Relaxed point defects in Rh2O3 (R-3c)

Each is one defect in a periodic cell, named by the atoms that it adds and removes. Nearby atoms may have rearranged, and its site needn't be the most stable one. Unless it was free, the lattice is the bulk crystal's, which may come from another functional.

One Rh vacancy (O48Rh31, charge -3), loosely relaxed in r2SCAN:
79
Lattice="-5.1389 -8.9009 0 -10.2778 0 0 -5.1389 -2.967 -9.2519" pbc="T T T"
Rh -15.417 -8.901 -9.027
Rh -10.254 -8.916 -9.006
Rh -12.871 -4.464 -9.008
Rh -7.707 -4.423 -9.006
O -14.389 -10.38 -8.088
O -9.219 -10.391 -8.143
O -17.213 -9.052 -8.088
O -12.051 -9.059 -8.077
O -14.646 -7.272 -8.089
O -9.497 -7.27 -8.093
O -11.825 -5.94 -8.092
O -6.685 -5.906 -8.075
O -14.668 -4.625 -8.149
O -9.509 -4.593 -8.093
O -12.097 -2.836 -8.077
O -6.943 -2.787 -8.149
Rh -7.698 -7.419 -7.151
Rh -10.282 -2.96 -7.151
Rh -12.852 -7.427 -7.149
Rh -18.073 -10.439 -6.715
Rh -12.763 -10.432 -6.718
Rh -10.281 -5.936 -6.717
Rh -15.423 -5.837 -6.718
O -16.214 -10.547 -5.771
O -10.986 -10.472 -5.827
O -13.601 -8.767 -5.769
O -8.507 -8.77 -5.788
O -16.445 -7.398 -5.772
O -11.316 -7.415 -5.775
O -13.624 -6.056 -5.788
O -8.484 -6.095 -5.775
O -11.041 -4.3 -5.775
O -5.998 -4.278 -5.829
O -13.856 -3.06 -5.83
O -8.712 -2.983 -5.789
Rh -15.419 -8.904 -4.848
Rh -10.309 -8.906 -4.837
Rh -7.694 -4.475 -4.84
Rh -12.837 -4.427 -4.841
Rh -5.14 -2.968 -4.598
Rh -12.858 -7.405 -4.404
Rh -7.714 -7.431 -4.405
Rh -10.265 -2.964 -4.405
O -11.832 -8.891 -3.458
O -6.682 -8.901 -3.464
O -14.649 -7.566 -3.466
O -9.5 -7.555 -3.452
O -12.07 -5.799 -3.454
O -6.935 -5.8 -3.463
O -9.266 -4.447 -3.451
O -4.131 -4.443 -3.506
O -12.066 -3.109 -3.462
O -6.924 -3.105 -3.505
O -4.364 -1.354 -3.507
O -9.503 -1.334 -3.466
Rh -10.278 -5.934 -2.509
Rh -5.138 -5.933 -2.53
Rh -7.705 -1.485 -2.53
Rh -2.57 -1.485 -2.53
Rh -15.419 -8.903 -2.077
Rh -10.27 -8.91 -2.101
Rh -12.862 -4.458 -2.102
Rh -7.71 -4.44 -2.101
O -8.489 -9.049 -1.157
O -11.033 -7.288 -1.156
O -13.869 -5.934 -1.159
O -8.732 -5.913 -1.157
O -11.077 -4.608 -1.157
O -5.92 -4.602 -1.153
O -8.481 -2.829 -1.16
O -3.339 -2.829 -1.155
O -6.162 -1.483 -1.156
O -13.627 -9.055 -1.14
O -5.906 -7.275 -1.141
O -11.306 -1.482 -1.141
Rh -12.855 -7.413 -0.196
Rh -7.713 -7.429 -0.197
Rh -10.269 -2.97 -0.196
Rh -5.14 -2.971 -0.222

One Rh vacancy (O48Rh31, charge -2, atomic moments summing to 1 μB), loosely relaxed in r2SCAN:
79
Lattice="-5.1389 -8.9009 0 -10.2778 0 0 -5.1389 -2.967 -9.2519" pbc="T T T"
Rh -15.418 -8.901 -9.025
Rh -10.254 -8.914 -9.009
Rh -12.871 -4.464 -9.01
Rh -7.708 -4.424 -9.008
O -6.942 -2.79 -8.152
O -14.385 -10.382 -8.086
O -9.222 -10.389 -8.143
O -17.217 -9.054 -8.086
O -12.051 -9.061 -8.078
O -14.646 -7.267 -8.089
O -9.497 -7.268 -8.096
O -11.823 -5.939 -8.095
O -6.681 -5.905 -8.076
O -14.665 -4.623 -8.149
O -9.511 -4.595 -8.095
O -12.099 -2.834 -8.077
Rh -12.849 -7.428 -7.154
Rh -7.697 -7.415 -7.154
Rh -10.284 -2.962 -7.155
Rh -18.071 -10.435 -6.721
Rh -12.766 -10.435 -6.725
Rh -10.281 -5.937 -6.719
Rh -15.419 -5.841 -6.722
O -16.211 -10.545 -5.775
O -11.04 -10.469 -5.771
O -13.603 -8.767 -5.775
O -8.505 -8.768 -5.789
O -16.445 -7.4 -5.775
O -11.315 -7.414 -5.776
O -13.622 -6.057 -5.789
O -8.485 -6.095 -5.776
O -11.04 -4.301 -5.776
O -5.979 -4.319 -5.782
O -13.823 -3.013 -5.767
O -8.714 -2.986 -5.792
Rh -15.419 -8.904 -4.85
Rh -10.305 -8.901 -4.836
Rh -7.699 -4.476 -4.837
Rh -12.833 -4.434 -4.838
Rh -5.141 -2.969 -4.613
Rh -12.86 -7.407 -4.406
Rh -7.712 -7.432 -4.407
Rh -10.265 -2.962 -4.406
O -11.83 -8.886 -3.46
O -6.681 -8.903 -3.467
O -14.651 -7.565 -3.469
O -9.499 -7.559 -3.457
O -12.072 -5.798 -3.459
O -6.941 -5.801 -3.464
O -9.264 -4.446 -3.457
O -4.141 -4.434 -3.508
O -12.062 -3.112 -3.462
O -6.911 -3.102 -3.505
O -4.368 -1.365 -3.508
O -9.501 -1.333 -3.469
Rh -10.278 -5.935 -2.515
Rh -5.142 -5.933 -2.532
Rh -7.703 -1.482 -2.532
Rh -2.569 -1.488 -2.531
Rh -15.42 -8.904 -2.08
Rh -10.271 -8.908 -2.1
Rh -12.862 -4.458 -2.102
Rh -7.711 -4.442 -2.1
O -8.488 -9.051 -1.16
O -11.032 -7.286 -1.156
O -13.871 -5.935 -1.163
O -8.734 -5.912 -1.158
O -11.078 -4.61 -1.159
O -5.922 -4.603 -1.154
O -8.478 -2.826 -1.162
O -3.338 -2.83 -1.157
O -6.162 -1.481 -1.157
O -13.627 -9.057 -1.143
O -5.905 -7.274 -1.145
O -11.308 -1.482 -1.145
Rh -12.857 -7.415 -0.198
Rh -7.711 -7.43 -0.203
Rh -10.269 -2.967 -0.201
Rh -5.14 -2.971 -0.225

One interstitial O atom (O49Rh32, charge -2), loosely relaxed in r2SCAN:
81
Lattice="-5.1389 -8.9009 0 -10.2778 0 0 -5.1389 -2.967 -9.2519" pbc="T T T"
Rh -15.398 -8.899 -9.008
Rh -10.231 -8.879 -9.031
Rh -12.841 -4.422 -9.036
Rh -7.688 -4.44 -9.035
O -6.675 -6.017 -8.21
O -14.377 -10.371 -8.083
O -17.201 -9.06 -8.066
O -12.04 -9.031 -8.062
O -14.585 -7.274 -8.12
O -9.498 -7.244 -8.114
O -11.809 -5.909 -8.096
O -14.659 -4.56 -8.143
O -9.491 -4.587 -8.107
O -12.079 -2.818 -8.081
O -6.93 -2.762 -8.127
O -9.215 -10.339 -8.05
Rh -7.71 -7.423 -7.177
Rh -10.273 -2.958 -7.155
Rh -12.829 -7.386 -7.148
Rh -5.155 -2.937 -7.141
Rh -15.469 -5.93 -6.809
Rh -17.994 -10.392 -6.69
Rh -12.845 -10.369 -6.704
Rh -10.256 -5.91 -6.717
O -6.313 -4.34 -6.439
O -16.186 -10.544 -5.777
O -13.617 -8.723 -5.776
O -8.493 -8.736 -5.815
O -16.457 -7.421 -5.809
O -11.313 -7.385 -5.769
O -13.641 -6.03 -5.784
O -8.437 -6.045 -5.791
O -11.032 -4.296 -5.792
O -8.771 -2.957 -5.786
O -11.083 -10.59 -5.713
O -13.902 -2.982 -5.733
Rh -7.561 -4.366 -4.972
Rh -15.422 -8.896 -4.858
Rh -10.293 -8.901 -4.868
Rh -12.817 -4.418 -4.794
Rh -12.867 -7.367 -4.399
Rh -7.74 -7.409 -4.402
Rh -10.25 -2.964 -4.402
O -5.76 -5.02 -4.348
Rh -5.096 -3.046 -4.19
O -11.817 -8.865 -3.478
O -6.686 -8.904 -3.485
O -14.708 -7.56 -3.494
O -9.538 -7.548 -3.502
O -9.227 -4.459 -3.48
O -9.489 -1.32 -3.481
O -4.337 -1.274 -3.511
O -12.047 -5.765 -3.442
O -12.014 -3.091 -3.433
O -6.94 -3.092 -3.395
O -3.91 -4.37 -3.324
O -7.252 -6.287 -2.875
Rh -5.409 -5.997 -2.62
Rh -10.263 -5.925 -2.516
Rh -2.55 -1.463 -2.539
Rh -7.687 -1.449 -2.529
Rh -15.403 -8.901 -2.09
Rh -10.264 -8.877 -2.111
Rh -7.767 -4.469 -2.087
Rh -12.783 -4.428 -2.019
O -13.609 -9.013 -1.157
O -8.465 -9.02 -1.157
O -8.453 -2.779 -1.185
O -11.289 -1.488 -1.166
O -6.148 -1.456 -1.158
O -11.043 -7.269 -1.142
O -13.83 -5.912 -1.144
O -8.771 -5.923 -1.088
O -10.988 -4.618 -1.122
O -5.96 -4.622 -1.133
O -3.324 -2.796 -1.143
O -5.812 -7.325 -1.034
Rh -10.238 -2.972 -0.264
Rh -12.832 -7.387 -0.193
Rh -7.677 -7.397 -0.201
Rh -5.137 -2.962 -0.232

One interstitial O atom (O49Rh32, charge -1, atomic moments summing to 1 μB), loosely relaxed in r2SCAN:
81
Lattice="-5.1389 -8.9009 0 -10.2778 0 0 -5.1389 -2.967 -9.2519" pbc="T T T"
Rh -15.397 -8.903 -9.009
Rh -10.239 -8.874 -9.035
Rh -12.844 -4.425 -9.032
Rh -7.687 -4.44 -9.035
O -6.677 -6.02 -8.209
O -14.376 -10.376 -8.085
O -17.2 -9.064 -8.062
O -12.045 -9.03 -8.071
O -14.588 -7.274 -8.123
O -9.498 -7.243 -8.104
O -11.81 -5.907 -8.093
O -14.663 -4.562 -8.145
O -9.491 -4.583 -8.098
O -12.087 -2.818 -8.075
O -6.93 -2.758 -8.133
O -9.221 -10.338 -8.048
Rh -12.83 -7.391 -7.151
Rh -7.71 -7.425 -7.17
Rh -10.281 -2.956 -7.152
Rh -5.159 -2.94 -7.144
Rh -15.47 -5.933 -6.815
Rh -17.996 -10.39 -6.68
Rh -12.844 -10.371 -6.706
Rh -10.261 -5.912 -6.713
O -6.322 -4.339 -6.449
O -16.19 -10.544 -5.764
O -13.618 -8.728 -5.779
O -8.489 -8.73 -5.8
O -16.455 -7.423 -5.807
O -11.309 -7.392 -5.773
O -13.642 -6.039 -5.786
O -8.441 -6.05 -5.788
O -11.042 -4.296 -5.777
O -8.779 -2.951 -5.783
O -11.08 -10.595 -5.712
O -13.908 -2.991 -5.729
Rh -7.582 -4.362 -4.977
Rh -15.421 -8.896 -4.857
Rh -10.291 -8.905 -4.865
Rh -12.824 -4.434 -4.797
Rh -12.859 -7.378 -4.405
Rh -7.728 -7.409 -4.395
O -5.771 -5.025 -4.392
Rh -10.255 -2.966 -4.389
Rh -5.106 -3.041 -4.192
O -11.816 -8.87 -3.477
O -6.684 -8.903 -3.483
O -9.527 -7.555 -3.495
O -14.691 -7.548 -3.502
O -9.222 -4.463 -3.476
O -9.492 -1.316 -3.475
O -4.341 -1.288 -3.512
O -12.05 -5.775 -3.442
O -12.024 -3.108 -3.427
O -6.949 -3.093 -3.395
O -3.935 -4.391 -3.306
O -7.181 -6.26 -2.891
Rh -5.322 -5.913 -2.651
Rh -10.261 -5.932 -2.519
Rh -2.549 -1.47 -2.537
Rh -7.692 -1.447 -2.527
Rh -15.407 -8.886 -2.092
Rh -10.265 -8.881 -2.106
Rh -7.761 -4.461 -2.08
Rh -12.781 -4.441 -2.013
O -13.614 -9.013 -1.155
O -8.463 -9.025 -1.159
O -8.458 -2.782 -1.187
O -11.29 -1.482 -1.168
O -6.152 -1.456 -1.153
O -11.042 -7.273 -1.14
O -5.832 -7.297 -1.062
O -13.836 -5.928 -1.13
O -8.768 -5.924 -1.098
O -10.989 -4.62 -1.128
O -5.942 -4.594 -1.139
O -3.322 -2.8 -1.14
Rh -10.244 -2.972 -0.266
Rh -12.836 -7.396 -0.186
Rh -7.677 -7.395 -0.21
Rh -5.135 -2.953 -0.222

One interstitial Rh atom (O48Rh33, charge +3, atomic moments summing to 2 μB), loosely relaxed in r2SCAN:
81
Lattice="-5.1389 -8.9009 0 -10.2778 0 0 -5.1389 -2.967 -9.2519" pbc="T T T"
Rh -10.27 -8.911 -9.046
Rh -12.861 -4.452 -9.047
Rh -7.699 -4.438 -9.045
Rh -15.416 -8.901 -8.92
O -9.436 -7.281 -8.201
O -11.864 -5.984 -8.198
O -9.527 -4.535 -8.198
O -14.363 -10.371 -8.064
O -9.251 -10.386 -8.089
O -17.218 -9.081 -8.066
O -12.065 -9.054 -8.095
O -14.666 -7.253 -8.064
O -6.679 -5.921 -8.093
O -14.647 -4.596 -8.091
O -12.084 -2.826 -8.096
O -6.927 -2.816 -8.092
Rh -12.871 -7.424 -7.177
Rh -7.687 -7.44 -7.18
Rh -5.135 -2.968 -7.16
Rh -10.268 -2.942 -7.18
Rh -10.277 -5.937 -6.987
Rh -17.988 -10.404 -6.703
Rh -12.832 -10.377 -6.704
Rh -15.433 -5.926 -6.703
O -11.26 -7.474 -5.876
O -8.455 -6.02 -5.879
O -11.12 -4.32 -5.885
O -16.183 -10.54 -5.796
O -11.043 -10.545 -5.767
O -8.459 -8.766 -5.768
O -13.62 -8.748 -5.796
O -16.45 -7.427 -5.799
O -13.643 -6.1 -5.765
O -5.904 -4.291 -5.77
O -13.889 -2.973 -5.769
O -8.736 -2.945 -5.771
Rh -15.418 -8.905 -4.864
Rh -10.256 -8.953 -4.843
Rh -12.903 -4.45 -4.844
Rh -7.676 -4.407 -4.847
Rh -10.278 -5.936 -4.626
Rh -12.879 -7.464 -4.403
Rh -7.653 -7.421 -4.408
Rh -5.138 -2.967 -4.388
Rh -10.299 -2.917 -4.407
O -11.82 -8.927 -3.481
O -6.667 -8.897 -3.482
O -14.652 -7.58 -3.482
O -6.912 -5.772 -3.486
O -4.105 -4.443 -3.452
O -12.096 -3.106 -3.483
O -6.936 -3.123 -3.455
O -9.512 -1.326 -3.484
O -4.372 -1.332 -3.455
O -9.435 -7.55 -3.365
O -12.1 -5.851 -3.372
O -9.296 -4.397 -3.375
Rh -5.122 -5.945 -2.548
Rh -7.724 -1.494 -2.547
Rh -2.567 -1.467 -2.549
Rh -10.278 -5.934 -2.263
Rh -15.42 -8.903 -2.091
Rh -10.287 -8.929 -2.072
Rh -12.868 -4.432 -2.07
Rh -7.684 -4.447 -2.074
O -13.629 -9.055 -1.16
O -8.471 -9.046 -1.156
O -5.908 -7.275 -1.16
O -13.876 -5.95 -1.158
O -5.889 -4.618 -1.187
O -8.491 -2.818 -1.156
O -3.338 -2.79 -1.185
O -11.304 -1.485 -1.162
O -6.192 -1.5 -1.187
O -11.028 -7.337 -1.053
O -8.691 -5.887 -1.053
O -11.119 -4.589 -1.051
Rh -5.139 -2.971 -0.332
Rh -12.855 -7.434 -0.205
Rh -7.695 -7.419 -0.205
Rh -10.285 -2.96 -0.204

One interstitial Rh atom (O48Rh33, charge +4, atomic moments summing to 1 μB), loosely relaxed in r2SCAN:
81
Lattice="-5.1389 -8.9009 0 -10.2778 0 0 -5.1389 -2.967 -9.2519" pbc="T T T"
Rh -10.27 -8.925 -9.054
Rh -7.703 -4.441 -9.053
Rh -12.853 -4.441 -9.04
Rh -15.422 -8.899 -8.905
O -9.438 -7.306 -8.216
O -11.87 -5.995 -8.222
O -9.521 -4.547 -8.192
O -14.382 -10.389 -8.055
O -9.249 -10.393 -8.086
O -12.07 -9.069 -8.106
O -14.68 -7.248 -8.064
O -6.694 -5.917 -8.086
O -14.643 -4.595 -8.088
O -12.069 -2.831 -8.077
O -6.932 -2.827 -8.099
O -17.216 -9.067 -8.046
Rh -12.883 -7.436 -7.202
Rh -7.715 -7.445 -7.176
Rh -10.25 -2.97 -7.151
Rh -5.138 -2.974 -7.16
Rh -10.292 -5.979 -7.024
Rh -17.984 -10.412 -6.695
Rh -12.837 -10.388 -6.709
Rh -15.442 -5.93 -6.698
O -11.272 -7.511 -5.925
O -16.18 -10.555 -5.786
O -11.05 -10.558 -5.774
O -13.635 -8.761 -5.817
O -8.458 -8.769 -5.767
O -16.457 -7.434 -5.803
O -13.646 -6.102 -5.781
O -11.088 -4.411 -5.803
O -5.911 -4.296 -5.758
O -13.894 -2.973 -5.773
O -8.532 -6.008 -5.718
O -8.729 -2.941 -5.744
Rh -10.262 -8.97 -4.872
Rh -15.418 -8.907 -4.867
Rh -12.915 -4.452 -4.843
Rh -7.677 -4.391 -4.806
Rh -10.277 -5.933 -4.625
Rh -12.878 -7.48 -4.446
Rh -7.64 -7.418 -4.409
Rh -5.137 -2.963 -4.384
Rh -10.294 -2.901 -4.378
O -11.826 -8.93 -3.507
O -6.662 -8.898 -3.479
O -14.644 -7.575 -3.493
O -9.468 -7.462 -3.455
O -12.023 -5.863 -3.532
O -6.909 -5.769 -3.47
O -12.097 -3.101 -3.485
O -9.505 -1.313 -3.477
O -4.374 -1.316 -3.465
O -4.097 -4.438 -3.448
O -6.92 -3.111 -3.434
O -9.284 -4.359 -3.324
Rh -5.113 -5.942 -2.553
Rh -2.571 -1.459 -2.555
Rh -7.718 -1.483 -2.543
Rh -10.265 -5.893 -2.228
Rh -15.417 -8.897 -2.092
Rh -10.306 -8.901 -2.099
Rh -12.84 -4.426 -2.076
Rh -7.672 -4.436 -2.049
O -13.624 -9.045 -1.152
O -8.487 -9.04 -1.174
O -5.912 -7.276 -1.164
O -13.86 -5.953 -1.165
O -5.875 -4.623 -1.187
O -3.34 -2.805 -1.205
O -11.306 -1.478 -1.165
O -6.173 -1.483 -1.196
O -11.035 -7.324 -1.059
O -8.485 -2.802 -1.145
O -8.686 -5.877 -1.03
O -11.117 -4.566 -1.035
Rh -5.133 -2.972 -0.345
Rh -12.853 -7.43 -0.198
Rh -7.702 -7.429 -0.211
Rh -10.285 -2.946 -0.198

One interstitial Rh atom (O48Rh33, charge +2, atomic moments summing to 3 μB), loosely relaxed in r2SCAN:
81
Lattice="-5.1389 -8.9009 0 -10.2778 0 0 -5.1389 -2.967 -9.2519" pbc="T T T"
Rh -10.267 -8.912 -9.05
Rh -12.861 -4.451 -9.053
Rh -7.705 -4.44 -9.048
Rh -15.418 -8.901 -8.877
O -9.442 -7.272 -8.22
O -11.862 -5.997 -8.239
O -9.547 -4.545 -8.222
O -14.355 -10.379 -8.052
O -9.255 -10.386 -8.087
O -17.229 -9.081 -8.058
O -12.061 -9.059 -8.093
O -14.671 -7.243 -8.055
O -6.686 -5.917 -8.091
O -14.647 -4.589 -8.089
O -12.086 -2.828 -8.095
O -6.928 -2.823 -8.088
Rh -12.871 -7.425 -7.188
Rh -7.699 -7.431 -7.181
Rh -10.273 -2.954 -7.184
Rh -5.137 -2.966 -7.153
Rh -10.302 -5.943 -7.011
Rh -17.993 -10.404 -6.701
Rh -12.833 -10.385 -6.699
Rh -15.433 -5.923 -6.702
O -11.272 -7.474 -5.879
O -11.132 -4.323 -5.903
O -16.185 -10.545 -5.797
O -11.042 -10.539 -5.76
O -13.619 -8.752 -5.8
O -8.461 -8.763 -5.771
O -16.449 -7.427 -5.802
O -13.642 -6.096 -5.773
O -8.442 -6.038 -5.838
O -5.907 -4.291 -5.762
O -13.891 -2.971 -5.767
O -8.739 -2.957 -5.772
Rh -15.417 -8.908 -4.867
Rh -10.253 -8.942 -4.839
Rh -12.903 -4.452 -4.841
Rh -7.679 -4.412 -4.833
Rh -10.271 -5.928 -4.628
Rh -12.874 -7.457 -4.417
Rh -7.651 -7.419 -4.412
Rh -5.137 -2.963 -4.384
Rh -10.301 -2.927 -4.409
O -11.816 -8.914 -3.478
O -6.663 -8.901 -3.483
O -14.647 -7.581 -3.489
O -6.912 -5.774 -3.478
O -12.094 -3.109 -3.48
O -6.935 -3.118 -3.45
O -9.513 -1.331 -3.491
O -4.369 -1.327 -3.454
O -9.427 -7.55 -3.358
O -12.106 -5.835 -3.407
O -9.287 -4.394 -3.364
O -4.105 -4.444 -3.449
Rh -5.121 -5.949 -2.55
Rh -7.722 -1.486 -2.552
Rh -2.562 -1.467 -2.55
Rh -10.26 -5.929 -2.241
Rh -15.418 -8.906 -2.098
Rh -10.282 -8.917 -2.068
Rh -12.857 -4.441 -2.069
Rh -7.685 -4.446 -2.064
O -13.627 -9.047 -1.163
O -8.47 -9.044 -1.156
O -5.909 -7.282 -1.163
O -13.87 -5.954 -1.16
O -5.885 -4.63 -1.196
O -8.495 -2.812 -1.158
O -3.327 -2.791 -1.193
O -11.301 -1.486 -1.163
O -6.2 -1.492 -1.199
O -11.011 -7.328 -1.03
O -8.696 -5.876 -1.017
O -11.115 -4.6 -1.03
Rh -5.137 -2.972 -0.376
Rh -12.851 -7.431 -0.202
Rh -7.695 -7.42 -0.199
Rh -10.288 -2.959 -0.2

O in place of one Rh atom (O49Rh31, charge +1, atomic moments summing to 2 μB), loosely relaxed in r2SCAN:
80
Lattice="-5.1389 -8.9009 0 -10.2778 0 0 -5.1389 -2.967 -9.2519" pbc="T T T"
Rh -7.717 -4.477 -9.055
Rh -15.42 -8.906 -9.015
Rh -10.256 -8.881 -9.018
Rh -12.856 -4.463 -9.01
O -14.375 -10.374 -8.065
O -9.172 -10.287 -8.125
O -17.212 -9.059 -8.07
O -12.057 -9.045 -8.075
O -14.653 -7.28 -8.07
O -9.498 -7.255 -8.096
O -11.817 -5.935 -8.09
O -6.686 -5.936 -8.09
O -14.604 -4.733 -8.123
O -9.512 -4.599 -8.097
O -5.57 -2.955 -8.054
O -12.092 -2.829 -8.079
O -6.974 -2.813 -8.08
Rh -7.704 -7.42 -7.155
Rh -10.28 -2.96 -7.153
Rh -12.849 -7.412 -7.149
Rh -18.061 -10.434 -6.709
Rh -12.798 -10.371 -6.676
Rh -15.427 -5.867 -6.708
Rh -10.279 -5.932 -6.717
O -16.212 -10.541 -5.779
O -8.513 -8.767 -5.783
O -13.62 -8.744 -5.772
O -16.445 -7.407 -5.782
O -11.316 -7.4 -5.766
O -13.625 -6.054 -5.782
O -8.488 -6.095 -5.775
O -11.037 -4.3 -5.776
O -8.72 -2.97 -5.78
O -5.946 -4.402 -5.687
O -13.788 -2.952 -5.696
O -11.13 -10.436 -5.645
Rh -15.424 -8.904 -4.84
Rh -10.306 -8.89 -4.822
Rh -7.709 -4.472 -4.837
Rh -12.834 -4.433 -4.844
Rh -5.142 -2.969 -4.569
Rh -12.862 -7.394 -4.393
Rh -7.719 -7.432 -4.403
Rh -10.265 -2.963 -4.401
O -6.68 -8.902 -3.469
O -14.656 -7.566 -3.463
O -9.505 -7.561 -3.457
O -12.077 -5.783 -3.459
O -6.953 -5.804 -3.462
O -9.258 -4.448 -3.455
O -4.133 -4.426 -3.503
O -12.059 -3.119 -3.467
O -6.918 -3.111 -3.49
O -4.378 -1.357 -3.496
O -9.507 -1.329 -3.465
O -11.832 -8.866 -3.445
Rh -2.566 -1.49 -2.552
Rh -10.279 -5.938 -2.52
Rh -5.146 -5.93 -2.538
Rh -7.705 -1.475 -2.528
Rh -15.424 -8.905 -2.078
Rh -10.272 -8.909 -2.084
Rh -12.861 -4.451 -2.095
Rh -7.707 -4.447 -2.09
O -8.477 -9.052 -1.161
O -11.031 -7.283 -1.154
O -5.906 -7.257 -1.153
O -13.876 -5.924 -1.164
O -11.075 -4.621 -1.158
O -5.923 -4.6 -1.158
O -8.469 -2.829 -1.158
O -3.353 -2.817 -1.168
O -11.308 -1.515 -1.17
O -6.173 -1.474 -1.15
O -13.629 -9.054 -1.142
O -8.739 -5.918 -1.145
Rh -12.845 -7.406 -0.207
Rh -7.716 -7.407 -0.219
Rh -10.265 -3 -0.207
Rh -5.148 -2.966 -0.224

O in place of one Rh atom (O49Rh31, charge -1, atomic moments summing to 1.9 μB), loosely relaxed in r2SCAN:
80
Lattice="-5.1389 -8.9009 0 -10.2778 0 0 -5.1389 -2.967 -9.2519" pbc="T T T"
Rh -15.422 -8.902 -9.021
Rh -10.258 -8.89 -9.011
Rh -12.85 -4.461 -9.01
Rh -7.723 -4.476 -9.048
O -14.39 -10.368 -8.071
O -9.167 -10.301 -8.125
O -17.205 -9.051 -8.075
O -12.061 -9.049 -8.069
O -14.65 -7.284 -8.075
O -9.497 -7.259 -8.091
O -11.817 -5.936 -8.088
O -6.682 -5.932 -8.084
O -14.593 -4.729 -8.122
O -9.516 -4.597 -8.093
O -5.611 -2.963 -8.077
O -12.089 -2.826 -8.073
O -7.008 -2.816 -8.083
Rh -12.85 -7.415 -7.144
Rh -7.7 -7.42 -7.147
Rh -10.282 -2.956 -7.144
Rh -18.056 -10.425 -6.701
Rh -12.805 -10.376 -6.665
Rh -15.42 -5.872 -6.7
Rh -10.279 -5.933 -6.712
O -16.209 -10.544 -5.763
O -11.047 -10.455 -5.756
O -8.506 -8.763 -5.775
O -13.616 -8.746 -5.762
O -16.449 -7.406 -5.768
O -11.317 -7.404 -5.765
O -13.624 -6.059 -5.773
O -8.485 -6.093 -5.77
O -11.039 -4.297 -5.772
O -13.829 -2.998 -5.764
O -8.722 -2.969 -5.766
O -5.96 -4.354 -5.736
Rh -15.423 -8.903 -4.835
Rh -10.308 -8.893 -4.824
Rh -7.701 -4.472 -4.828
Rh -12.838 -4.427 -4.839
Rh -5.144 -2.965 -4.594
Rh -12.858 -7.4 -4.389
Rh -7.716 -7.428 -4.398
Rh -10.269 -2.962 -4.395
O -6.681 -8.9 -3.461
O -14.653 -7.565 -3.455
O -12.072 -5.789 -3.455
O -6.944 -5.799 -3.458
O -9.262 -4.444 -3.451
O -4.134 -4.43 -3.503
O -12.067 -3.113 -3.464
O -6.917 -3.102 -3.494
O -4.374 -1.359 -3.507
O -9.506 -1.33 -3.457
O -11.832 -8.88 -3.449
O -9.498 -7.554 -3.449
Rh -10.278 -5.935 -2.513
Rh -5.142 -5.929 -2.53
Rh -7.706 -1.477 -2.524
Rh -2.571 -1.487 -2.548
Rh -15.423 -8.905 -2.07
Rh -10.27 -8.906 -2.096
Rh -12.861 -4.455 -2.101
Rh -7.707 -4.441 -2.096
O -8.485 -9.051 -1.158
O -11.029 -7.285 -1.157
O -13.872 -5.926 -1.158
O -11.079 -4.612 -1.158
O -5.924 -4.599 -1.155
O -8.468 -2.829 -1.154
O -3.353 -2.824 -1.168
O -11.308 -1.514 -1.163
O -6.164 -1.475 -1.156
O -13.625 -9.05 -1.135
O -5.911 -7.26 -1.146
O -8.734 -5.912 -1.148
Rh -12.843 -7.402 -0.197
Rh -7.728 -7.407 -0.209
Rh -10.259 -2.995 -0.198
Rh -5.148 -2.969 -0.221

O in place of one Rh atom (O49Rh31, charge -3), loosely relaxed in r2SCAN:
80
Lattice="-5.1389 -8.9009 0 -10.2778 0 0 -5.1389 -2.967 -9.2519" pbc="T T T"
Rh -15.42 -8.899 -9.025
Rh -10.262 -8.876 -8.997
Rh -12.815 -4.457 -9.027
Rh -7.707 -4.42 -8.994
O -14.406 -10.361 -8.072
O -9.184 -10.27 -8.113
O -17.201 -9.036 -8.072
O -12.062 -9.042 -8.065
O -14.645 -7.291 -8.069
O -9.494 -7.248 -8.083
O -11.809 -5.942 -8.085
O -6.68 -5.918 -8.063
O -14.589 -4.693 -8.103
O -9.509 -4.585 -8.083
O -15.221 -3.471 -8.134
O -12.079 -2.817 -8.075
O -7.048 -2.749 -8.125
Rh -12.849 -7.422 -7.131
Rh -7.705 -7.416 -7.137
Rh -10.282 -2.949 -7.137
Rh -18.058 -10.414 -6.695
Rh -12.79 -10.411 -6.692
Rh -15.44 -5.895 -6.662
Rh -10.279 -5.927 -6.705
O -16.209 -10.543 -5.752
O -11.004 -10.47 -5.814
O -8.506 -8.762 -5.77
O -16.453 -7.417 -5.753
O -11.314 -7.404 -5.76
O -13.627 -6.061 -5.754
O -8.487 -6.091 -5.759
O -11.042 -4.293 -5.762
O -6 -4.307 -5.794
O -13.839 -3.038 -5.805
O -8.718 -2.978 -5.768
O -13.601 -8.75 -5.743
Rh -15.417 -8.902 -4.825
Rh -10.311 -8.904 -4.831
Rh -7.697 -4.473 -4.823
Rh -12.836 -4.418 -4.823
Rh -5.14 -2.966 -4.59
Rh -12.856 -7.398 -4.383
Rh -7.718 -7.429 -4.388
Rh -10.265 -2.958 -4.389
O -11.826 -8.885 -3.454
O -4.132 -4.434 -3.493
O -6.92 -3.103 -3.502
O -4.363 -1.35 -3.506
O -6.679 -8.896 -3.445
O -14.648 -7.559 -3.447
O -9.499 -7.547 -3.448
O -12.075 -5.792 -3.439
O -6.94 -5.8 -3.449
O -9.273 -4.441 -3.439
O -12.064 -3.102 -3.449
O -9.501 -1.327 -3.449
Rh -10.282 -5.929 -2.505
Rh -5.144 -5.927 -2.515
Rh -7.696 -1.477 -2.535
Rh -2.566 -1.479 -2.519
Rh -15.413 -8.897 -2.055
Rh -10.263 -8.902 -2.1
Rh -12.867 -4.45 -2.094
Rh -7.71 -4.432 -2.097
O -11.034 -7.287 -1.153
O -8.737 -5.897 -1.161
O -11.086 -4.613 -1.155
O -5.927 -4.588 -1.153
O -8.464 -2.825 -1.153
O -6.143 -1.481 -1.172
O -13.598 -9.035 -1.15
O -8.491 -9.045 -1.148
O -5.912 -7.265 -1.121
O -13.874 -5.914 -1.145
O -3.33 -2.824 -1.147
O -11.307 -1.491 -1.138
Rh -12.849 -7.386 -0.182
Rh -7.738 -7.41 -0.19
Rh -10.261 -3.001 -0.197
Rh -5.128 -2.964 -0.219
